Relaxed point defects in VLuO4 (I41/a)

Each is one defect in a periodic cell, named by the atoms that it adds and removes. Nearby atoms may have rearranged, and its site needn't be the most stable one. Unless it was free, the lattice is the bulk crystal's, which may come from another functional.

V in place of one O atom (Lu10O39V11, charge +5, atomic moments summing to 1.9 μB), loosely relaxed in r2SCAN:
60
Lattice="7.4544 2.4848 -5.4959 -2.4848 7.4544 -5.4959 7.4544 2.4848 5.4959" pbc="T T T"
O 5.777 9.888 -8.613
O 6.63 7.663 -7.742
O 8.186 9.983 -7.684
Lu 4.822 8.63 -6.928
O 6.344 5.505 -6.225
O 3.803 6.877 -5.937
O 8.768 6.911 -5.921
O 6.269 10.178 -5.829
O 6.198 3.028 -4.984
O 3.698 4.469 -4.973
V 7.381 5.976 -4.983
O 1.201 7.976 -4.964
O 3.836 9.331 -4.975
O 8.635 4.563 -4.884
O 8.803 9.373 -4.84
O 6.448 7.623 -4.657
V 7.147 9.218 -4.591
Lu 10.255 6.154 -4.15
V 2.474 3.617 -4.125
Lu -0.005 6.27 -4.116
V 2.492 8.686 -4.089
Lu 9.96 11.19 -4.088
V 7.362 3.615 -3.924
Lu 4.688 6.282 -3.948
O 6.68 5.265 -3.359
O 3.291 2.432 -3.211
O 6.663 9.972 -3.196
O 11.603 9.966 -3.2
O 1.59 4.848 -3.117
O 3.117 7.426 -3.093
O 0.833 2.361 -2.402
O 5.867 2.659 -2.434
O 9.124 5.012 -2.298
O 10.507 7.416 -2.339
O 4.148 5.009 -2.228
O 5.715 7.451 -2.16
O 9.203 10.013 -2.187
V 0.332 3.939 -1.921
V 4.969 3.756 -1.393
V 9.935 3.814 -1.364
Lu 12.403 6.258 -1.357
Lu 2.486 1.2 -1.349
Lu 2.518 6.274 -1.255
V 4.968 8.738 -1.289
V 9.911 8.696 -1.338
Lu 7.392 6.222 -1.223
O 3.809 2.875 -0.483
O 6.259 4.453 -0.484
O 11.209 4.498 -0.468
O 8.616 7.941 -0.473
O 3.697 7.968 -0.38
O 6.221 9.523 -0.381
O 8.725 5.291 0.413
O 3.767 5.429 0.432
O 6.288 6.965 0.563
Lu 7.295 3.738 1.435
V 4.952 6.256 1.391
O 4.3 2.529 2.333
O 5.656 4.977 2.315
O 6.689 2.542 3.295

V in place of one O atom (Lu10O39V11, charge +7), loosely relaxed in r2SCAN:
60
Lattice="7.4544 2.4848 -5.4959 -2.4848 7.4544 -5.4959 7.4544 2.4848 5.4959" pbc="T T T"
O 5.709 9.908 -8.594
O 6.602 7.496 -7.822
O 8.174 9.907 -7.688
Lu 4.78 8.618 -6.891
O 6.343 5.475 -6.134
O 8.69 6.999 -5.985
O 3.783 6.889 -5.896
O 6.273 10.15 -5.819
O -1.393 7.3 -5.67
O 3.735 4.465 -5.025
O 8.74 4.751 -4.999
V 7.37 6.019 -4.984
O 1.202 7.961 -4.982
O 6.101 3.015 -4.928
O 3.833 9.343 -4.945
O 8.785 9.377 -4.83
O 6.498 7.593 -4.629
V 7.145 9.251 -4.547
V 7.603 3.422 -4.309
V 2.525 3.564 -4.231
Lu 10.322 6.184 -4.091
Lu 0.01 6.278 -4.145
V 2.495 8.661 -4.088
Lu 9.941 11.162 -4.027
Lu 4.682 6.235 -3.947
O 6.817 5.196 -3.525
O 3.246 2.434 -3.21
O 1.648 4.875 -3.181
O 6.661 10.037 -3.171
O 11.605 9.955 -3.181
O 3.145 7.417 -3.091
O 0.733 2.431 -2.371
O 5.722 2.49 -2.289
O 9.154 4.976 -2.297
O 10.495 7.404 -2.273
O 4.174 4.998 -2.244
O 9.172 9.967 -2.181
V 0.517 4.068 -2.061
O 5.75 7.516 -2.142
V 4.979 3.736 -1.373
V 9.942 3.772 -1.382
Lu 12.377 6.22 -1.357
Lu 2.553 1.259 -1.332
V 9.892 8.687 -1.299
V 4.962 8.751 -1.259
Lu 7.41 6.19 -1.244
Lu 2.581 6.328 -1.243
O 6.282 4.449 -0.497
O 3.779 2.923 -0.436
O 11.154 4.483 -0.409
O 8.58 7.929 -0.44
O 3.684 8.024 -0.385
O 8.689 5.289 0.418
O 3.746 5.486 0.447
O 6.255 7.02 0.518
Lu 7.259 3.738 1.42
V 4.964 6.263 1.403
O 5.589 4.918 2.293
O 4.285 2.45 2.39
O 6.713 2.531 3.318

V in place of one O atom (Lu10O39V11, charge +2, atomic moments summing to 0.7 μB), loosely relaxed in r2SCAN:
60
Lattice="7.4544 2.4848 -5.4959 -2.4848 7.4544 -5.4959 7.4544 2.4848 5.4959" pbc="T T T"
O 5.747 9.965 -8.62
O 6.621 7.631 -7.826
O 8.227 9.945 -7.719
Lu 4.931 8.62 -6.831
O 6.162 5.484 -6.061
O 8.712 7.014 -6.063
O 3.673 6.944 -5.928
O 6.351 10.158 -5.769
O 6.136 3.042 -4.955
O 3.655 4.447 -5.023
O 6.141 7.722 -4.961
O 1.18 7.973 -4.959
O 3.773 9.4 -4.985
O 8.647 4.698 -4.931
V 7.435 6.36 -4.861
O 8.917 9.439 -4.95
V 7.325 9.078 -4.411
V 2.436 3.636 -4.099
V 7.446 3.694 -4.061
Lu -0.009 6.24 -4.099
Lu 4.714 6.164 -4.075
Lu 10.195 6.182 -4.108
V 2.487 8.682 -4.087
Lu 9.976 11.204 -4.096
O 6.749 5.253 -3.343
O 3.28 2.428 -3.208
O 1.644 4.888 -3.185
O 3.188 7.4 -3.157
O 11.633 9.975 -3.192
O 6.657 9.922 -3.1
O 0.839 2.323 -2.324
O 5.784 2.52 -2.294
O 10.595 7.422 -2.316
O 9.164 9.972 -2.254
O 4.227 4.976 -2.242
O 9.173 4.964 -2.223
O 5.76 7.444 -2.211
V -0.014 3.726 -1.721
Lu 2.482 1.228 -1.353
V 9.879 8.691 -1.371
V 4.986 3.714 -1.343
V 9.955 3.727 -1.311
Lu 2.522 6.229 -1.318
Lu 7.408 6.168 -1.293
Lu 12.435 6.246 -1.33
V 5.007 8.721 -1.327
O 3.737 2.918 -0.452
O 6.298 4.432 -0.465
O 11.237 4.47 -0.466
O 8.569 7.938 -0.531
O 3.745 7.965 -0.424
O 6.176 9.572 -0.338
O 8.679 5.327 0.442
O 3.811 5.425 0.462
O 6.26 6.985 0.492
Lu 7.419 3.69 1.441
V 4.995 6.264 1.406
O 4.289 2.532 2.325
O 5.79 5.029 2.348
O 6.678 2.51 3.279

V in place of one O atom (Lu10O39V11, charge +4, atomic moments summing to 0.9 μB), loosely relaxed in r2SCAN:
60
Lattice="7.4544 2.4848 -5.4959 -2.4848 7.4544 -5.4959 7.4544 2.4848 5.4959" pbc="T T T"
O 5.801 9.955 -8.586
O 6.636 7.701 -7.701
O 8.217 9.996 -7.693
Lu 4.829 8.653 -6.944
O 6.274 5.496 -6.178
O 3.794 6.9 -5.947
O 8.824 6.932 -5.935
O 6.282 10.189 -5.834
O 6.164 3.005 -5.006
O 3.663 4.474 -4.98
V 7.461 5.991 -4.962
O 1.214 7.963 -4.962
O 3.853 9.338 -4.977
O 8.661 4.556 -4.906
O 8.815 9.371 -4.846
O 6.488 7.624 -4.635
V 7.158 9.225 -4.596
Lu 10.28 6.161 -4.17
V 2.436 3.636 -4.101
Lu -0.017 6.264 -4.078
V 2.511 8.675 -4.095
Lu 9.944 11.197 -4.098
V 7.329 3.627 -3.953
Lu 4.721 6.243 -3.994
O 6.661 5.234 -3.334
O 3.272 2.434 -3.21
O 6.67 9.975 -3.198
O 11.608 9.99 -3.218
O 1.564 4.831 -3.114
O 3.145 7.402 -3.123
O 0.823 2.338 -2.357
O 5.847 2.638 -2.443
O 10.521 7.442 -2.357
O 9.156 5.062 -2.301
O 4.15 5 -2.243
O 5.719 7.443 -2.162
O 9.196 10.012 -2.195
V 0.199 3.856 -1.777
V 4.976 3.75 -1.407
V 9.934 3.822 -1.389
Lu 2.473 1.207 -1.339
Lu 2.502 6.233 -1.288
Lu 12.405 6.265 -1.346
V 4.96 8.724 -1.29
V 9.905 8.703 -1.34
Lu 7.388 6.21 -1.23
O 3.824 2.868 -0.488
O 6.266 4.439 -0.49
O 11.196 4.495 -0.476
O 8.604 7.942 -0.489
O 3.683 7.951 -0.398
O 6.208 9.511 -0.375
O 8.7 5.297 0.42
O 3.794 5.432 0.421
O 6.286 6.969 0.559
Lu 7.308 3.75 1.449
V 4.957 6.266 1.392
O 4.317 2.528 2.321
O 5.677 4.998 2.324
O 6.687 2.528 3.288

V in place of one O atom (Lu10O39V11, charge +6, atomic moments summing to 0.9 μB), loosely relaxed in r2SCAN:
60
Lattice="7.4544 2.4848 -5.4959 -2.4848 7.4544 -5.4959 7.4544 2.4848 5.4959" pbc="T T T"
O 5.714 9.956 -8.579
O 6.592 7.636 -7.793
O 8.189 9.954 -7.699
Lu 4.782 8.624 -6.914
O 6.34 5.525 -6.191
O 8.697 7.011 -5.974
O 3.79 6.884 -5.908
O 6.278 10.157 -5.819
O -1.398 7.27 -5.663
O 6.096 3.014 -4.954
O 3.69 4.46 -4.999
O 8.744 4.722 -4.992
V 7.419 6.054 -5.014
O 1.206 7.972 -4.962
O 3.842 9.329 -4.954
O 8.797 9.366 -4.829
O 6.481 7.591 -4.609
V 7.151 9.232 -4.564
V 7.564 3.471 -4.27
V 2.466 3.605 -4.153
Lu 10.313 6.172 -4.097
Lu 0.013 6.266 -4.104
V 2.509 8.658 -4.08
Lu 9.925 11.177 -4.054
Lu 4.704 6.216 -3.963
O 6.824 5.171 -3.537
O 3.241 2.423 -3.217
O 6.676 9.989 -3.173
O 11.592 9.97 -3.209
O 1.584 4.833 -3.128
O 3.153 7.392 -3.105
O 0.794 2.346 -2.372
O 5.727 2.509 -2.316
O 9.179 5.016 -2.297
O 10.519 7.418 -2.293
O 4.186 4.994 -2.248
O 9.187 9.977 -2.177
O 5.755 7.503 -2.127
V 0.325 3.943 -1.976
V 4.977 3.731 -1.374
V 9.942 3.792 -1.374
Lu 2.535 1.244 -1.336
Lu 12.387 6.245 -1.347
Lu 2.541 6.271 -1.276
V 9.897 8.688 -1.304
Lu 7.412 6.183 -1.24
V 4.96 8.737 -1.24
O 3.769 2.917 -0.454
O 6.285 4.438 -0.492
O 11.193 4.475 -0.452
O 8.577 7.939 -0.454
O 3.672 7.985 -0.397
O 8.694 5.288 0.419
O 3.767 5.458 0.438
O 6.254 7.025 0.512
Lu 7.281 3.728 1.429
V 4.962 6.275 1.389
O 5.661 4.987 2.315
O 4.334 2.503 2.358
O 6.713 2.516 3.324

One O vacancy (Lu28O111V28, charge +2), relaxed in r2SCAN:
167
Lattice="0 -4.9696 -10.9917 -2.4848 12.4239 -5.4959 12.4239 -2.4848 5.4959" pbc="T T T"
O -1.746 7.45 -14.212
O 0.777 2.447 -13.259
O -0.787 5.032 -13.28
O 0.733 7.443 -13.28
V 0.1 3.814 -12.486
V 4.949 3.738 -12.358
Lu 2.493 6.259 -12.371
V 0.001 -1.229 -12.343
O 3.683 2.967 -11.451
O 1.293 4.479 -11.488
O 6.226 4.485 -11.458
O -1.296 7.965 -11.479
O 1.28 -0.499 -11.417
O -1.154 2.893 -11.433
O 3.715 0.459 -10.558
O 1.284 -2.994 -10.541
O 6.245 1.991 -10.498
O -1.278 5.428 -10.543
O 3.684 5.475 -10.516
O 8.653 5.49 -10.491
O 1.252 6.959 -10.523
O 1.322 1.949 -10.439
V -0.356 1.86 -10.182
Lu 2.579 -1.33 -9.706
V 0.002 -3.7 -9.619
Lu 7.424 -1.235 -9.628
V 4.951 1.247 -9.63
V 9.93 1.257 -9.61
Lu 7.445 3.742 -9.616
Lu 2.53 3.751 -9.581
V -0.02 6.213 -9.625
V 4.962 6.222 -9.612
O -0.839 2.643 -8.777
O 5.71 -5.023 -8.732
O 4.224 -2.466 -8.726
O 5.659 -0.031 -8.706
O 10.697 0.008 -8.669
O 4.194 2.507 -8.716
O 9.182 2.537 -8.717
O 0.746 4.938 -8.74
O 5.707 4.947 -8.706
O -0.769 7.48 -8.719
O 4.218 7.498 -8.711
O 3.025 -0.012 -7.891
O 8.184 -4.99 -7.76
O 1.718 -2.395 -7.783
O 6.684 -2.441 -7.755
O 8.174 -0.024 -7.794
O 1.664 2.522 -7.773
O 6.689 2.524 -7.768
O 3.224 4.942 -7.756
O 8.19 4.964 -7.76
O 1.722 7.488 -7.767
O -1.741 9.909 -7.763
O 6.713 7.505 -7.743
Lu 9.926 -6.205 -6.861
V 2.456 -3.703 -6.895
V 7.441 -3.716 -6.859
Lu 9.845 -1.277 -6.932
Lu 4.929 -1.239 -6.872
V 7.435 1.249 -6.88
V 2.413 1.255 -6.883
Lu 4.94 3.714 -6.863
Lu -0.02 3.769 -6.857
Lu 9.909 3.764 -6.867
V 2.47 6.222 -6.86
Lu -0.012 8.699 -6.862
Lu 4.956 8.71 -6.864
Lu -0.076 -1.334 -6.763
V 7.415 6.206 -6.846
O 1.107 0.467 -6.052
O 6.165 -4.464 -5.963
O 11.149 -4.476 -5.965
O 3.734 -2.978 -5.982
O 8.726 -2.97 -5.957
O 6.169 0.488 -5.984
O 3.741 1.959 -6.01
O 8.73 1.998 -5.991
O 6.148 5.446 -5.957
O 1.19 5.468 -5.965
O 3.742 6.977 -5.964
O 1.204 10.426 -5.962
O 8.689 6.935 -5.917
O -1.225 6.978 -5.944
O 3.709 -0.492 -5.064
O 8.725 -5.452 -5.008
O 11.208 -2.055 -4.964
O 1.185 -2.014 -4.996
O 6.181 -1.982 -5.022
O 8.762 -0.473 -5.028
O 1.202 2.956 -5.04
O 6.155 2.969 -5.024
O 3.731 4.472 -5.028
O 8.714 4.461 -5.002
O 1.202 7.939 -5.009
O 6.155 7.946 -5.006
O -1.214 9.457 -5.01
O 3.729 9.462 -5.005
Lu -0.019 11.21 -4.15
Lu 4.958 -3.721 -4.117
Lu 9.938 -3.735 -4.093
V 2.467 -1.25 -4.121
V 7.469 -1.236 -4.135
Lu -0.03 1.249 -4.132
Lu 4.944 1.227 -4.142
Lu 9.778 1.378 -4.079
V 2.462 3.721 -4.127
V 7.4 3.757 -4.12
Lu -0.02 6.206 -4.116
Lu 4.937 6.222 -4.122
Lu 9.922 6.2 -4.085
V 2.467 8.696 -4.108
V 7.423 8.694 -4.095
O 1.709 0.041 -3.251
O 11.723 -4.859 -3.229
O 3.229 -2.512 -3.221
O 8.232 -2.491 -3.208
O 6.715 0.041 -3.249
O 3.22 2.44 -3.246
O 8.14 2.5 -3.178
O 1.711 4.992 -3.215
O 6.673 5.031 -3.224
O 3.217 7.421 -3.216
O 8.191 7.431 -3.195
O 1.645 9.918 -3.16
O 5.717 -2.513 -2.276
O 10.807 -2.489 -2.285
O 4.208 0.018 -2.298
O 9.179 0.049 -2.273
O 5.703 2.446 -2.288
O 0.734 2.477 -2.276
O 10.663 2.495 -2.265
O 4.209 4.984 -2.296
O 5.697 7.433 -2.264
O 4.185 9.973 -2.271
O -0.76 5.04 -2.225
O 9.165 5.018 -2.247
V 4.957 -1.247 -1.379
V 9.951 -1.245 -1.406
Lu 2.468 1.228 -1.415
Lu 7.436 1.234 -1.362
V 4.978 3.722 -1.392
Lu 2.526 6.168 -1.379
Lu 7.443 6.236 -1.361
V 9.923 8.702 -1.378
V 9.913 3.751 -1.339
O 8.688 -2.001 -0.492
O 1.265 -0.488 -0.487
O 6.232 -0.495 -0.483
O 11.189 -0.464 -0.491
O 3.705 2.94 -0.503
O 8.649 2.971 -0.453
O 6.244 4.476 -0.49
O 8.658 7.961 -0.461
O 11.182 -2.976 0.501
O 3.69 0.489 0.454
O 8.643 0.486 0.478
O 6.235 1.986 0.472
O 11.2 2.001 0.487
O 8.665 5.462 0.486
Lu 7.456 -1.248 1.37
V 4.968 1.22 1.36
V 9.916 1.24 1.367
O 9.163 -2.448 2.291
O 10.667 -0.022 2.272
O 9.158 2.521 2.268
O 11.659 -2.438 3.23

Lu in place of one V atom (Lu29O112V27, charge -2), relaxed in r2SCAN:
168
Lattice="0 -4.9696 -10.9917 -2.4848 12.4239 -5.4959 12.4239 -2.4848 5.4959" pbc="T T T"
Lu 0.013 6.192 -15.05
O -1.492 7.261 -13.996
O 0.774 2.411 -13.247
O -0.732 4.867 -13.238
O 0.884 7.389 -13.232
Lu 2.514 6.197 -12.353
V 0.063 -1.301 -12.257
V 0.033 3.664 -12.305
O 1.309 -0.344 -11.496
O 3.678 2.99 -11.487
O 6.139 4.444 -11.483
O 1.303 4.485 -11.454
O -1.266 2.921 -11.424
O -1.246 7.955 -11.41
O 1.424 -2.722 -10.734
O 8.506 5.211 -10.726
O 3.724 0.516 -10.534
O 6.234 1.95 -10.534
O 1.277 2.046 -10.515
O -1.248 5.439 -10.511
O 3.694 5.471 -10.5
O 1.278 6.957 -10.486
Lu 2.5 -1.22 -9.682
Lu 7.44 3.702 -9.677
Lu -0.006 -3.72 -9.61
V 4.978 1.238 -9.602
V 9.94 1.203 -9.6
V 0.002 1.264 -9.632
Lu 2.499 3.741 -9.613
V -0.003 6.223 -9.597
V 4.949 6.234 -9.587
O 5.747 -5.012 -8.739
O 4.204 -2.459 -8.741
O 5.725 -0.058 -8.725
O 10.698 -0.087 -8.707
O 0.761 0.011 -8.726
O -0.739 2.536 -8.713
O 4.23 2.535 -8.724
O 9.178 2.469 -8.711
O 5.732 4.944 -8.726
O 0.767 4.955 -8.699
O -0.767 7.499 -8.7
O 4.138 7.513 -8.733
O 1.635 -2.496 -7.868
O 8.29 4.987 -7.862
O 8.183 -5.011 -7.765
O 6.688 -2.463 -7.784
O 8.216 -0.062 -7.76
O 3.239 -0.02 -7.767
O 1.75 2.541 -7.767
O 6.707 2.495 -7.766
O 3.251 4.96 -7.773
O 6.531 7.515 -7.752
O 1.702 7.514 -7.75
O -1.748 9.999 -7.698
V 2.419 -3.787 -6.973
V 7.504 6.283 -6.98
V 7.439 -3.736 -6.877
Lu 4.937 -1.267 -6.891
Lu 9.961 -1.286 -6.858
Lu -0.057 -1.224 -6.903
V 7.464 1.222 -6.87
V 2.491 1.256 -6.871
Lu 0.015 3.732 -6.866
Lu 5.008 3.748 -6.887
Lu 9.986 3.721 -6.89
V 2.476 6.231 -6.884
Lu -0.035 8.732 -6.85
Lu 4.909 8.73 -6.875
Lu 9.931 -6.263 -6.838
O 6.145 -4.465 -5.982
O 3.648 -2.972 -6.042
O 8.712 -2.978 -5.985
O 1.212 0.521 -5.975
O 6.182 0.463 -5.978
O 3.773 2.009 -5.977
O 8.73 1.97 -5.964
O 1.222 5.465 -5.97
O 6.278 5.467 -6.039
O -1.202 6.961 -5.955
O 3.749 6.973 -5.976
O 1.18 10.44 -5.99
O 11.192 -4.568 -5.872
O 8.683 6.975 -5.929
O 6.203 2.963 -5.054
O 8.682 -5.447 -5.016
O 6.136 -2.001 -5.041
O 11.146 -2.017 -4.999
O 1.148 -1.948 -5.008
O 3.744 -0.493 -5.035
O 8.733 -0.505 -5.021
O 1.237 2.984 -5.032
O 3.801 4.487 -5.045
O 8.774 4.47 -5.023
O 1.195 7.94 -5.005
O 6.141 7.973 -5.017
O -1.218 9.44 -4.991
O 3.722 9.475 -5.043
V 7.424 -1.238 -4.155
V 7.485 3.714 -4.161
Lu 5.009 6.208 -4.165
Lu 4.915 -3.707 -4.146
Lu 9.9 -3.709 -4.064
V 2.449 -1.219 -4.134
Lu 4.969 1.238 -4.146
Lu 9.946 1.233 -4.12
Lu 0.001 1.251 -4.125
V 2.514 3.742 -4.144
Lu 0.009 6.191 -4.09
Lu 9.939 6.239 -4.109
V 2.482 8.691 -4.126
V 7.441 8.693 -4.134
O 1.77 5.023 -3.259
O 6.717 4.978 -3.26
O 8.191 7.407 -3.254
O 3.185 -2.512 -3.245
O 8.15 -2.486 -3.22
O 6.703 0.039 -3.246
O 1.748 0.075 -3.231
O 3.264 2.484 -3.226
O 8.23 2.455 -3.236
O 3.273 7.427 -3.245
O 1.741 9.941 -3.204
O 11.403 -4.774 -3.004
O 5.67 -2.494 -2.299
O 10.651 -2.387 -2.263
O 4.226 0.044 -2.288
O 9.184 0.077 -2.258
O 5.761 2.437 -2.326
O 0.753 2.492 -2.325
O 10.711 2.465 -2.267
O 4.249 5.022 -2.307
O 9.2 5.007 -2.267
O 5.728 7.377 -2.291
O 4.199 9.968 -2.317
O -0.741 4.901 -2.203
V 4.948 -1.224 -1.374
Lu 7.45 1.247 -1.382
Lu 2.481 1.291 -1.351
V 5.025 3.734 -1.441
V 9.951 3.731 -1.366
Lu 2.529 6.226 -1.398
Lu 7.451 6.18 -1.396
V 4.938 8.669 -1.439
V 9.913 -1.18 -1.317
V 9.871 8.752 -1.273
O 8.623 -1.981 -0.476
O 6.25 -0.484 -0.495
O 3.809 2.997 -0.502
O 8.682 2.955 -0.482
O 6.289 4.449 -0.505
O 8.632 7.801 -0.499
O 1.22 -0.407 -0.377
O 11.218 -0.438 -0.44
O 11.168 -2.937 0.449
O 3.719 0.477 0.47
O 8.681 0.478 0.468
O 6.267 1.98 0.474
O 11.239 1.999 0.506
O 8.677 5.404 0.489
Lu 7.453 -1.244 1.368
V 4.981 1.234 1.369
V 9.958 1.22 1.382
Lu 7.459 3.707 1.377
O 9.167 -2.477 2.285
O 10.671 -0.064 2.283
O 9.19 2.487 2.276
O 11.67 -2.488 3.169
